Relaxed structures from a DFT study of interstitial H in a stack of monoclinic HfO2(010) between TiN(001) electrodes

They can include metastable forms and reference structures, such as a clean host or a free molecule. Learned potentials proposed many of the starting structures, and made any amorphous part.

A periodic cell (HHf56N60O112Ti60), relaxed in r2SCAN:
289
Lattice="10.59 0 0 3.6134 10.0883 0 0.1023 0.1834 29.9502" pbc="T T T"
Ti 3.282 1.396 0.027
N 10.053 4.486 0.01
Ti 8.017 4.906 0.032
N 5.948 5.314 0.031
Ti 3.884 5.819 0
N 12.409 6.166 0.033
Ti 6.273 7.415 0.029
Ti 8.641 9.106 0.011
N 6.566 9.488 0.021
N 9.404 0.255 0.074
Ti 7.364 0.671 0.053
N 5.297 1.099 0.071
Ti 9.69 2.372 0.078
Ti 5.694 3.187 0.06
Ti 12.058 4.123 0.071
N 10.701 8.674 0.068
Ti 4.467 9.846 0.074
Ti 12.685 8.259 0.174
N 7.364 0.694 2.143
N 3.253 1.522 2.09
Ti 1.198 1.942 2.101
N 9.733 2.383 2.126
Ti 7.682 2.806 2.138
N 5.626 3.212 2.114
Ti 3.57 3.644 2.078
N 1.512 4.047 2.12
Ti 10.053 4.494 2.124
N 7.994 4.899 2.111
Ti 5.939 5.32 2.118
N 3.883 5.731 2.105
N 10.36 6.578 2.132
Ti 8.306 6.994 2.127
N 6.257 7.404 2.106
Ti 4.211 7.813 2.109
N 12.724 8.255 2.141
N 8.611 9.091 2.128
Ti 6.571 9.5 2.131
N 4.499 9.926 2.122
Ti 9.414 0.292 2.164
Ti 5.303 1.099 2.158
Ti 12.409 6.137 2.151
Ti 10.645 8.671 2.172
N 9.416 0.277 4.245
N 5.308 1.117 4.246
Ti 3.251 1.536 4.223
N 1.198 1.954 4.208
Ti 9.731 2.383 4.235
N 7.675 2.802 4.248
Ti 5.619 3.229 4.207
N 3.567 3.632 4.221
Ti 1.509 4.061 4.225
N 5.935 5.312 4.241
Ti 6.247 7.407 4.249
N 4.192 7.831 4.223
Ti 8.617 9.086 4.245
N 6.554 9.515 4.239
Ti 4.495 9.933 4.22
Ti 7.367 0.702 4.263
N 10.045 4.482 4.257
Ti 7.992 4.899 4.253
Ti 3.884 5.727 4.252
N 12.415 6.157 4.259
Ti 10.354 6.579 4.289
N 8.304 6.996 4.255
Ti 12.722 8.259 4.255
N 10.667 8.684 4.278
Ti 9.42 0.29 6.334
Ti 5.312 1.135 6.333
N 3.252 1.534 6.328
Ti 1.206 1.975 6.3
N 9.726 2.383 6.344
Ti 3.568 3.627 6.343
Ti 4.192 7.825 6.332
N 8.611 9.11 6.324
N 4.499 9.942 6.318
N 7.364 0.71 6.386
Ti 7.653 2.814 6.355
N 5.613 3.222 6.388
N 1.512 4.061 6.353
Ti 10.041 4.478 6.406
N 7.981 4.899 6.38
Ti 5.928 5.3 6.364
N 3.878 5.731 6.357
Ti 12.413 6.156 6.38
N 10.359 6.584 6.383
Ti 8.307 6.996 6.394
N 6.244 7.407 6.352
N 12.724 8.269 6.354
Ti 10.652 8.696 6.414
Ti 6.564 9.512 6.359
N 5.308 1.129 8.448
Ti 3.239 1.557 8.39
N 1.204 1.965 8.376
Ti 9.772 2.32 8.408
Ti 1.533 4.014 8.414
Ti 3.902 5.724 8.429
Ti 10.376 6.591 8.413
Ti 6.198 7.399 8.406
N 4.19 7.842 8.408
Ti 12.782 8.326 8.404
Ti 8.597 9.146 8.371
Ti 4.485 9.968 8.367
N 9.434 0.29 8.48
Ti 7.357 0.803 8.464
N 7.65 2.819 8.465
N 3.534 3.617 8.468
Ti 7.918 4.852 8.452
N 6.536 9.509 8.504
Ti 5.567 3.181 8.638
N 10.035 4.477 8.593
N 5.923 5.306 8.578
N 12.422 6.197 8.566
N 8.327 7.004 8.554
N 10.656 8.723 8.579
H 8.484 9.047 10.172
O 3.222 1.359 10.431
O 4.47 9.957 10.432
O 9.881 2.295 10.487
O 3.87 5.666 10.516
O 6.413 7.439 10.505
O 7.659 0.675 10.569
O 5.243 3.351 10.595
O 12.089 4.27 10.601
O 7.981 5.055 10.607
O 12.613 8.383 10.553
O 10.429 6.601 10.71
Hf 9.976 4.21 10.804
Hf 10.6 8.98 10.832
Hf 6.331 9.564 10.774
Hf 12.638 6.329 10.874
Hf 8.342 7.075 10.92
Hf 9.647 0.358 11.195
Hf 5.776 5.213 11.287
Hf 3.218 3.08 11.387
O 8.987 8.751 12.163
O 5.371 6.635 12.619
O 1.71 2.705 12.706
O 9.736 4.14 12.81
O 4.166 4.266 12.816
O 3.439 9.117 12.83
O 6.227 9.367 12.802
O 9.345 1.383 12.939
O 4.185 1.705 12.866
O 6.784 4.167 12.87
O 12.614 6.14 12.853
O 8.438 6.546 12.92
O 11.358 9.013 12.855
Hf 4.831 8.032 13.786
Hf 10.764 2.682 13.871
Hf 5.461 2.97 13.866
Hf 9.906 7.862 13.851
Hf 8.254 4.947 14.147
Hf 3.809 0.203 14.193
Hf 2.912 5.135 14.302
Hf 12.713 9.889 14.262
O 5.637 1.112 14.809
O 9.973 6.126 14.892
O 10.827 0.986 14.961
O 4.499 6.217 15.002
O 1.521 3.776 15.233
O 8.621 8.781 15.155
O 6.023 8.815 15.325
O 4.22 3.68 15.38
O 6.832 3.701 15.359
O 9.474 3.655 15.382
O 3.35 8.664 15.449
O 11.242 8.693 15.372
O 7.306 6.181 15.619
O 8.219 1.082 15.721
O 2.899 1.182 15.661
O 12.583 6.174 15.8
Hf 10.874 5.117 16.389
Hf 5.602 5.157 16.371
Hf 4.767 10.119 16.447
Hf 10.096 10.181 16.362
Hf 8.182 2.826 16.829
Hf 7.35 7.872 16.785
Hf 2.886 2.869 16.85
Hf 12.627 7.876 16.896
O 1.171 1.806 17.494
O 6.445 1.79 17.496
O 10.881 6.827 17.544
O 5.641 6.865 17.5
O 8.773 9.264 17.778
O 1.672 4.242 17.947
O 9.605 4.238 17.882
O 4.317 4.261 17.875
O 3.485 9.296 17.924
O 6.152 9.286 17.949
O 6.959 4.246 17.961
O 11.412 9.291 17.991
O 3.81 1.812 18.313
O 8.251 6.837 18.31
O 9.085 1.803 18.352
O 2.967 6.846 18.37
Hf 5.557 2.878 18.985
Hf 10.831 2.867 18.986
Hf 4.71 7.896 19.009
Hf 9.973 7.905 18.985
Hf 2.967 5.104 19.436
Hf 8.25 5.09 19.423
Hf 7.414 10.162 19.406
Hf 12.693 10.163 19.442
O 5.549 1.131 20.088
O 10.828 1.133 20.075
O 4.707 6.155 20.087
O 9.976 6.177 20.11
O 1.54 3.731 20.453
O 6.841 3.709 20.475
O 9.478 3.712 20.55
O 5.97 8.789 20.45
O 8.619 8.787 20.529
O 11.258 8.771 20.497
O 4.198 3.725 20.563
O 3.331 8.777 20.555
O 2.902 1.122 20.9
O 7.316 6.171 20.884
O 12.66 6.173 20.941
O 8.185 1.12 20.97
Hf 5.625 5.114 21.584
Hf 10.906 5.124 21.559
Hf 4.746 10.218 21.568
Hf 10.051 10.194 21.597
Hf 2.909 2.826 22.027
Hf 7.323 7.892 21.974
Hf 12.635 7.919 22.01
Hf 8.235 2.838 22.09
O 1.168 1.845 22.676
O 10.941 6.812 22.743
O 5.586 6.863 22.69
O 6.471 1.779 22.817
O 9.617 4.331 23.023
O 3.456 9.386 23.043
O 1.759 4.236 23.092
O 6.953 4.228 23.1
O 4.33 4.265 23.099
O 6.138 9.318 23.062
O 8.742 9.329 23.079
O 11.416 9.287 23.117
O 8.261 6.851 23.426
O 9.281 1.818 23.541
O 3.75 1.819 23.598
O 2.963 6.952 23.583
Hf 4.718 8.092 24.139
Hf 10.889 3.03 24.194
Hf 9.954 7.895 24.155
Hf 5.477 2.889 24.257
Hf 3.004 5.197 24.526
Hf 8.18 5.14 24.58
Hf 7.356 10.061 24.611
Hf 12.619 10.097 24.639
O 5.206 1.242 25.524
O 11.867 4.802 25.456
O 4.747 6.557 25.521
O 0.919 1.848 25.644
O 9.374 3.773 25.623
O 6.797 3.918 25.603
O 9.622 6.343 25.578
O 8.567 8.712 25.591
O 11.153 8.875 25.569
O 5.866 9.062 25.606
O 4.138 3.962 25.721
O 3.304 8.862 25.68
O 7.981 1.343 25.766
Hf 10.008 10.147 26.622
Hf 6.028 5.439 26.905
Hf 10.525 4.872 27.027
Hf 7.91 2.868 27.207
Hf 8.49 7.274 27.225
Hf 4.574 8.147 27.192
Hf 1.155 1.838 27.627
O 8.122 5.071 27.734
O 3.179 1.834 27.817
Hf 3.712 3.763 27.77
O 6.435 7.368 27.753
O 9.871 2.811 27.89
O 5.828 3.528 27.896
O 1.634 4.051 27.888
O 4.116 5.944 27.852
O 10.377 6.655 27.933
O 4.491 9.997 27.939
O 8.9 9.162 27.986
O 7.322 1.094 28.061
N 4.273 8.01 29.783
N 1.276 2.082 29.901
N 7.796 2.992 29.912
N 3.679 3.81 29.894
Ti 10.486 6.769 29.943
N 8.41 7.17 29.886

A periodic cell (HHf56N60O112Ti60), relaxed in r2SCAN:
289
Lattice="10.59 0 0 3.6134 10.0883 0 0.1023 0.1834 29.9502" pbc="T T T"
Ti 3.292 1.371 0.029
Ti 8.029 4.886 0.028
N 5.957 5.287 0.021
Ti 3.888 5.789 0.001
N 12.419 6.141 0.021
Ti 6.279 7.395 0.023
Ti 8.647 9.08 0.012
N 6.578 9.463 0.018
N 9.412 0.232 0.062
Ti 7.374 0.644 0.052
N 5.308 1.074 0.079
Ti 9.697 2.344 0.071
Ti 5.707 3.163 0.058
Ti 1.475 4.097 0.066
N 10.709 8.653 0.066
Ti 4.478 9.824 0.069
Ti 12.695 8.236 0.162
Ti 9.425 0.265 2.149
N 7.375 0.667 2.143
N 3.266 1.493 2.092
Ti 1.21 1.913 2.091
N 9.744 2.355 2.118
Ti 7.691 2.778 2.125
N 5.637 3.183 2.115
Ti 3.583 3.613 2.07
N 1.523 4.019 2.11
Ti 10.064 4.465 2.111
N 8.004 4.872 2.104
Ti 5.952 5.291 2.107
N 3.895 5.703 2.095
Ti 12.418 6.109 2.137
N 10.369 6.552 2.123
Ti 8.316 6.969 2.106
N 6.269 7.376 2.101
Ti 4.222 7.786 2.091
N 12.736 8.228 2.128
N 8.622 9.066 2.135
Ti 6.585 9.473 2.126
N 4.512 9.899 2.116
Ti 5.315 1.07 2.16
Ti 10.655 8.647 2.168
N 9.435 0.243 4.233
Ti 3.259 1.505 4.226
N 1.21 1.923 4.196
Ti 9.748 2.349 4.222
N 7.69 2.771 4.236
Ti 5.633 3.201 4.219
N 3.578 3.602 4.213
Ti 1.522 4.028 4.207
N 10.059 4.45 4.241
Ti 8.007 4.867 4.24
N 5.948 5.284 4.225
Ti 3.896 5.697 4.231
N 12.427 6.124 4.243
N 8.317 6.962 4.245
Ti 6.259 7.374 4.24
N 4.205 7.798 4.208
Ti 12.739 8.228 4.241
N 6.568 9.482 4.238
Ti 4.512 9.898 4.213
Ti 7.385 0.671 4.274
N 5.322 1.085 4.267
Ti 10.366 6.546 4.266
N 10.681 8.651 4.267
Ti 8.627 9.052 4.273
Ti 9.436 0.248 6.331
Ti 5.322 1.099 6.333
N 3.268 1.499 6.33
Ti 1.228 1.931 6.283
N 9.747 2.347 6.318
Ti 7.67 2.772 6.343
Ti 3.575 3.591 6.336
N 1.526 4.024 6.33
N 7.997 4.864 6.349
Ti 5.939 5.259 6.348
N 3.891 5.698 6.332
N 6.258 7.374 6.331
Ti 4.206 7.794 6.314
N 12.744 8.234 6.331
N 8.627 9.076 6.348
N 4.516 9.904 6.312
N 7.38 0.674 6.37
N 5.626 3.181 6.389
Ti 10.059 4.45 6.386
Ti 12.424 6.128 6.36
N 10.373 6.546 6.352
Ti 8.328 6.972 6.399
Ti 10.673 8.65 6.395
Ti 6.581 9.486 6.361
Ti 7.497 0.774 8.408
Ti 3.159 1.552 8.375
N 1.218 1.93 8.377
Ti 9.812 2.303 8.373
N 7.678 2.775 8.445
Ti 1.547 3.994 8.39
Ti 7.953 4.789 8.403
Ti 3.895 5.684 8.397
Ti 10.415 6.519 8.383
Ti 6.183 7.317 8.379
N 4.203 7.801 8.396
Ti 12.821 8.27 8.372
Ti 8.599 9.045 8.366
Ti 4.49 9.922 8.368
N 9.472 0.246 8.496
Ti 5.585 3.274 8.547
N 3.54 3.585 8.466
N 6.567 9.453 8.529
N 5.344 1.064 8.584
N 10.055 4.438 8.581
N 5.931 5.271 8.575
N 12.436 6.161 8.555
N 8.344 6.947 8.553
N 10.675 8.676 8.554
H 5.272 1.18 9.602
O 3.226 1.325 10.433
O 7.702 0.631 10.55
O 9.925 2.255 10.482
O 3.848 5.623 10.5
O 6.38 7.313 10.505
O 4.51 9.895 10.461
O 5.231 3.333 10.614
O 12.1 4.235 10.606
O 7.977 4.918 10.598
O 12.659 8.341 10.566
O 10.441 6.57 10.689
Hf 8.332 6.898 10.716
Hf 10.658 8.927 10.703
O 8.587 8.982 10.707
Hf 6.411 9.483 10.738
Hf 10.003 4.156 10.767
Hf 12.63 6.296 10.862
Hf 9.698 0.338 11.156
Hf 5.715 5.219 11.261
Hf 3.218 3.053 11.365
O 5.267 6.653 12.608
O 1.684 2.662 12.704
O 9.71 4.198 12.804
O 4.126 4.263 12.826
O 10.992 8.994 12.788
O 6.296 9.329 12.816
O 9.323 1.388 12.921
O 4.199 1.706 12.873
O 6.76 4.272 12.891
O 12.579 6.158 12.859
O 8.522 6.814 12.86
O 3.344 9.109 12.856
Hf 4.816 8.059 13.779
Hf 10.734 2.718 13.85
Hf 5.443 3.016 13.869
Hf 9.906 7.822 13.994
Hf 8.241 5.015 14.126
Hf 3.749 0.275 14.244
Hf 2.899 5.177 14.303
Hf 12.701 9.958 14.287
O 5.567 1.182 14.88
O 9.983 6.111 14.927
O 10.756 1.032 14.985
O 4.488 6.263 15.017
O 1.502 3.805 15.225
O 8.592 8.839 15.15
O 6.832 3.76 15.348
O 5.988 8.868 15.347
O 4.211 3.719 15.391
O 9.434 3.707 15.37
O 11.249 8.738 15.379
O 3.326 8.717 15.467
O 7.296 6.249 15.583
O 8.176 1.136 15.712
O 2.821 1.245 15.673
O 12.572 6.202 15.812
Hf 6.464 0.147 16.388
Hf 10.885 5.108 16.434
Hf 5.592 5.193 16.376
Hf 4.729 10.156 16.472
Hf 8.17 2.874 16.841
Hf 7.32 7.914 16.805
Hf 2.875 2.912 16.872
Hf 12.622 7.9 16.917
O 1.151 1.846 17.512
O 6.439 1.831 17.515
O 5.634 6.895 17.511
O 10.868 6.854 17.543
O 8.754 9.293 17.777
O 4.31 4.296 17.882
O 9.596 4.255 17.892
O 3.468 9.319 17.943
O 1.662 4.276 17.958
O 6.951 4.286 17.958
O 6.129 9.325 17.961
O 11.396 9.319 17.994
O 3.8 1.841 18.313
O 9.071 1.822 18.349
O 8.238 6.865 18.307
O 2.959 6.869 18.382
Hf 5.543 2.913 19.004
Hf 10.811 2.884 19.017
Hf 4.697 7.923 19.034
Hf 9.958 7.929 18.995
Hf 8.235 5.122 19.44
Hf 7.399 10.194 19.425
Hf 2.96 5.133 19.462
Hf 12.674 10.187 19.458
O 5.533 1.158 20.096
O 10.808 1.153 20.091
O 4.697 6.18 20.101
O 9.965 6.199 20.111
O 6.83 3.739 20.475
O 1.53 3.754 20.459
O 5.96 8.814 20.461
O 8.605 8.812 20.529
O 11.246 8.794 20.499
O 4.187 3.749 20.572
O 9.463 3.736 20.556
O 3.319 8.798 20.565
O 2.886 1.15 20.903
O 7.305 6.2 20.889
O 12.649 6.198 20.948
O 8.169 1.146 20.973
Hf 1.122 0.149 21.59
Hf 5.62 5.137 21.607
Hf 10.897 5.143 21.574
Hf 10.04 10.214 21.611
Hf 2.902 2.848 22.048
Hf 7.315 7.916 21.994
Hf 12.629 7.939 22.03
Hf 8.23 2.854 22.112
O 1.161 1.867 22.681
O 10.931 6.834 22.744
O 5.581 6.885 22.701
O 6.463 1.798 22.821
O 9.612 4.346 23.027
O 6.947 4.249 23.104
O 1.752 4.26 23.096
O 4.322 4.283 23.108
O 6.127 9.34 23.071
O 8.732 9.342 23.082
O 11.408 9.308 23.122
O 3.449 9.401 23.055
O 8.253 6.86 23.43
O 9.275 1.832 23.545
O 3.742 1.831 23.603
O 2.953 6.965 23.589
Hf 10.886 3.05 24.213
Hf 9.943 7.905 24.168
Hf 4.71 8.108 24.166
Hf 5.467 2.902 24.274
Hf 3.004 5.213 24.55
Hf 8.174 5.153 24.599
Hf 7.345 10.072 24.631
Hf 12.62 10.106 24.656
O 5.202 1.248 25.527
O 11.862 4.799 25.462
O 4.73 6.553 25.526
O 0.911 1.838 25.636
O 9.375 3.778 25.626
O 6.798 3.915 25.606
O 9.621 6.35 25.579
O 8.56 8.718 25.593
O 11.152 8.879 25.57
O 5.866 9.065 25.613
O 4.137 3.955 25.719
O 3.301 8.864 25.692
O 7.977 1.348 25.768
Hf 10.004 10.148 26.627
Hf 6.032 5.43 26.919
Hf 10.524 4.859 27.05
Hf 7.912 2.859 27.222
Hf 8.494 7.269 27.238
Hf 4.557 8.119 27.232
Hf 1.162 1.821 27.626
O 8.129 5.061 27.73
O 3.187 1.809 27.801
Hf 3.718 3.738 27.778
O 4.12 5.918 27.847
O 6.433 7.358 27.752
O 9.877 2.794 27.882
O 5.836 3.509 27.89
O 1.642 4.03 27.88
O 10.384 6.65 27.927
O 4.502 9.983 27.935
O 8.904 9.157 27.984
O 7.328 1.077 28.06
N 4.28 7.987 29.752
N 1.287 2.058 29.891
N 7.806 2.968 29.899
N 3.688 3.781 29.891
N 10.165 4.647 29.94
Ti 10.498 6.749 29.946
N 8.417 7.151 29.87

A periodic cell (HHf56N60O112Ti60), relaxed in r2SCAN:
289
Lattice="10.59 0 0 3.6134 10.0883 0 0.1023 0.1834 29.9502" pbc="T T T"
Ti 3.291 1.368 0.029
Ti 8.024 4.883 0.029
N 5.955 5.287 0.018
Ti 3.889 5.79 -0.001
N 12.416 6.14 0.022
Ti 6.276 7.395 0.025
Ti 8.648 9.083 0.013
N 6.573 9.463 0.018
N 9.412 0.232 0.067
Ti 7.371 0.646 0.054
N 5.305 1.074 0.066
Ti 9.695 2.347 0.074
Ti 5.702 3.161 0.058
Ti 1.476 4.102 0.069
N 10.707 8.651 0.065
Ti 4.473 9.822 0.07
Ti 12.691 8.234 0.163
N 7.374 0.666 2.141
N 3.261 1.493 2.092
Ti 1.207 1.912 2.103
N 9.744 2.354 2.124
Ti 7.693 2.779 2.122
N 5.635 3.183 2.111
Ti 3.577 3.613 2.07
N 1.52 4.017 2.117
Ti 10.064 4.463 2.115
N 8.003 4.871 2.103
Ti 5.948 5.291 2.111
N 3.892 5.702 2.097
Ti 12.418 6.106 2.135
N 10.368 6.55 2.125
Ti 8.312 6.966 2.112
N 6.266 7.376 2.101
Ti 4.22 7.785 2.087
N 12.734 8.227 2.131
N 8.618 9.063 2.129
Ti 6.578 9.472 2.127
N 4.509 9.899 2.12
Ti 9.428 0.264 2.155
Ti 5.31 1.071 2.152
Ti 10.655 8.643 2.167
N 9.428 0.241 4.239
N 5.321 1.081 4.238
Ti 3.264 1.508 4.225
N 1.21 1.919 4.231
Ti 9.74 2.346 4.235
N 7.684 2.77 4.231
Ti 5.629 3.196 4.206
N 3.578 3.599 4.219
Ti 1.524 4.028 4.226
N 10.054 4.45 4.247
Ti 8 4.871 4.239
N 5.946 5.28 4.228
Ti 3.895 5.693 4.239
N 12.425 6.126 4.245
N 8.314 6.965 4.245
Ti 6.258 7.37 4.234
N 4.203 7.795 4.207
Ti 12.731 8.226 4.246
N 6.568 9.479 4.237
Ti 4.508 9.895 4.225
Ti 7.376 0.666 4.262
Ti 10.364 6.549 4.269
N 10.675 8.651 4.265
Ti 8.629 9.052 4.254
Ti 9.45 0.255 6.335
Ti 5.316 1.103 6.323
N 3.261 1.498 6.332
Ti 1.217 1.93 6.3
N 9.74 2.345 6.332
Ti 7.673 2.779 6.338
Ti 3.573 3.583 6.347
N 1.525 4.018 6.337
Ti 5.939 5.266 6.345
N 3.889 5.693 6.337
N 6.255 7.369 6.329
Ti 4.209 7.794 6.316
N 12.738 8.229 6.332
N 8.626 9.076 6.347
N 4.514 9.901 6.321
N 7.379 0.671 6.36
N 5.624 3.186 6.38
Ti 10.052 4.444 6.397
N 7.992 4.861 6.352
Ti 12.421 6.109 6.375
N 10.373 6.548 6.353
Ti 8.318 6.955 6.389
Ti 10.668 8.653 6.385
Ti 6.571 9.475 6.362
Ti 7.361 0.77 8.417
Ti 3.357 1.488 8.378
N 1.217 1.938 8.449
Ti 9.669 2.317 8.363
Ti 1.561 4.107 8.384
Ti 7.931 4.779 8.409
Ti 3.91 5.717 8.4
Ti 10.409 6.537 8.383
Ti 6.201 7.351 8.382
N 4.205 7.784 8.422
Ti 12.789 8.252 8.374
Ti 8.614 9.154 8.37
Ti 4.494 9.79 8.356
N 9.461 0.245 8.47
N 5.33 1.092 8.474
N 7.662 2.777 8.476
N 3.539 3.579 8.463
N 8.339 6.959 8.545
N 6.567 9.457 8.535
Ti 5.605 3.148 8.59
N 10.046 4.438 8.582
N 5.935 5.267 8.557
N 12.436 6.166 8.567
N 10.667 8.679 8.553
H 1.175 1.829 9.463
O 3.158 1.353 10.435
O 4.509 9.902 10.448
O 7.711 0.64 10.55
O 9.948 2.251 10.469
O 3.841 5.605 10.513
O 6.379 7.322 10.503
O 5.25 3.341 10.626
O 12.096 4.238 10.596
O 7.976 4.926 10.596
O 12.646 8.346 10.57
O 10.44 6.57 10.688
Hf 8.336 6.906 10.696
O 8.576 8.991 10.72
Hf 10.644 8.951 10.71
Hf 10.001 4.161 10.765
Hf 6.424 9.498 10.753
Hf 12.625 6.302 10.872
Hf 9.692 0.327 11.156
Hf 5.726 5.233 11.26
Hf 3.25 3.087 11.351
O 5.276 6.667 12.606
O 1.704 2.715 12.713
O 9.711 4.201 12.8
O 4.144 4.279 12.834
O 10.992 9.008 12.789
O 6.29 9.346 12.819
O 9.337 1.391 12.914
O 4.203 1.717 12.87
O 6.769 4.284 12.89
O 12.578 6.161 12.865
O 8.529 6.821 12.856
O 3.343 9.106 12.854
Hf 10.746 2.729 13.848
Hf 4.817 8.063 13.784
Hf 5.453 3.023 13.865
Hf 9.907 7.828 13.992
Hf 8.247 5.024 14.124
Hf 3.755 0.287 14.244
Hf 2.9 5.172 14.304
Hf 12.708 9.967 14.287
O 5.574 1.188 14.877
O 9.989 6.119 14.926
O 10.768 1.037 14.977
O 4.489 6.266 15.014
O 8.595 8.846 15.149
O 1.505 3.808 15.236
O 6.838 3.766 15.347
O 5.992 8.874 15.347
O 4.216 3.721 15.392
O 9.441 3.713 15.368
O 11.256 8.745 15.378
O 3.33 8.724 15.467
O 7.3 6.255 15.582
O 8.183 1.143 15.711
O 2.828 1.25 15.676
O 12.577 6.205 15.813
Hf 6.469 0.151 16.387
Hf 10.888 5.114 16.435
Hf 5.595 5.198 16.374
Hf 4.734 10.162 16.471
Hf 8.174 2.881 16.839
Hf 7.323 7.92 16.804
Hf 2.879 2.919 16.874
Hf 12.626 7.905 16.915
O 6.443 1.836 17.512
O 1.154 1.851 17.512
O 5.636 6.901 17.509
O 10.871 6.86 17.542
O 8.758 9.299 17.775
O 4.313 4.301 17.882
O 9.598 4.26 17.891
O 3.471 9.324 17.942
O 1.664 4.281 17.962
O 6.954 4.291 17.957
O 6.132 9.33 17.961
O 11.399 9.325 17.993
O 3.803 1.846 18.315
O 9.074 1.827 18.348
O 8.24 6.87 18.307
O 2.961 6.874 18.383
Hf 5.546 2.917 19.003
Hf 10.814 2.888 19.017
Hf 4.7 7.927 19.032
Hf 9.961 7.934 18.994
Hf 8.238 5.126 19.44
Hf 7.402 10.198 19.425
Hf 2.962 5.137 19.462
Hf 12.677 10.192 19.457
O 5.537 1.162 20.095
O 10.81 1.158 20.091
O 4.7 6.184 20.101
O 9.968 6.204 20.11
O 6.832 3.743 20.474
O 1.532 3.758 20.46
O 5.962 8.818 20.461
O 8.608 8.816 20.529
O 11.249 8.797 20.498
O 9.465 3.741 20.556
O 4.19 3.753 20.572
O 3.321 8.802 20.565
O 2.888 1.153 20.904
O 7.307 6.203 20.89
O 12.651 6.201 20.949
O 8.171 1.15 20.973
Hf 1.124 0.152 21.59
Hf 5.621 5.14 21.607
Hf 10.899 5.147 21.574
Hf 10.042 10.217 21.61
Hf 2.904 2.851 22.048
Hf 7.317 7.919 21.994
Hf 12.63 7.943 22.03
Hf 8.232 2.858 22.111
O 1.163 1.869 22.682
O 10.932 6.837 22.744
O 5.582 6.888 22.701
O 6.465 1.801 22.821
O 9.614 4.349 23.028
O 1.753 4.263 23.097
O 4.324 4.286 23.109
O 6.948 4.252 23.103
O 6.128 9.343 23.071
O 8.733 9.345 23.082
O 11.409 9.311 23.122
O 3.45 9.404 23.055
O 8.254 6.863 23.43
O 9.277 1.834 23.545
O 3.743 1.833 23.604
O 2.953 6.968 23.59
Hf 10.887 3.052 24.212
Hf 9.944 7.908 24.167
Hf 4.711 8.11 24.166
Hf 5.468 2.903 24.274
Hf 3.005 5.215 24.55
Hf 8.175 5.155 24.599
Hf 7.345 10.075 24.632
Hf 12.62 10.109 24.655
O 5.202 1.25 25.529
O 11.864 4.802 25.464
O 4.73 6.556 25.527
O 0.911 1.842 25.638
O 9.374 3.78 25.627
O 6.798 3.918 25.605
O 9.621 6.352 25.579
O 8.56 8.719 25.592
O 11.152 8.882 25.571
O 5.866 9.067 25.614
O 4.137 3.957 25.72
O 3.3 8.867 25.692
O 7.975 1.351 25.764
Hf 10.004 10.149 26.628
Hf 6.032 5.43 26.919
Hf 10.525 4.86 27.049
Hf 7.911 2.86 27.221
Hf 8.493 7.269 27.237
Hf 4.557 8.121 27.232
Hf 1.16 1.822 27.628
O 8.127 5.062 27.731
O 3.183 1.809 27.803
Hf 3.717 3.737 27.777
O 4.118 5.917 27.847
O 6.432 7.359 27.752
O 9.876 2.795 27.885
O 5.834 3.508 27.888
O 1.64 4.029 27.883
O 10.383 6.649 27.929
O 4.498 9.985 27.937
O 8.904 9.155 27.984
O 7.335 1.075 28.058
N 4.277 7.987 29.751
N 1.284 2.058 29.9
N 7.805 2.968 29.899
N 3.684 3.782 29.892
N 10.163 4.646 29.945
Ti 10.495 6.747 29.946
N 8.415 7.15 29.874
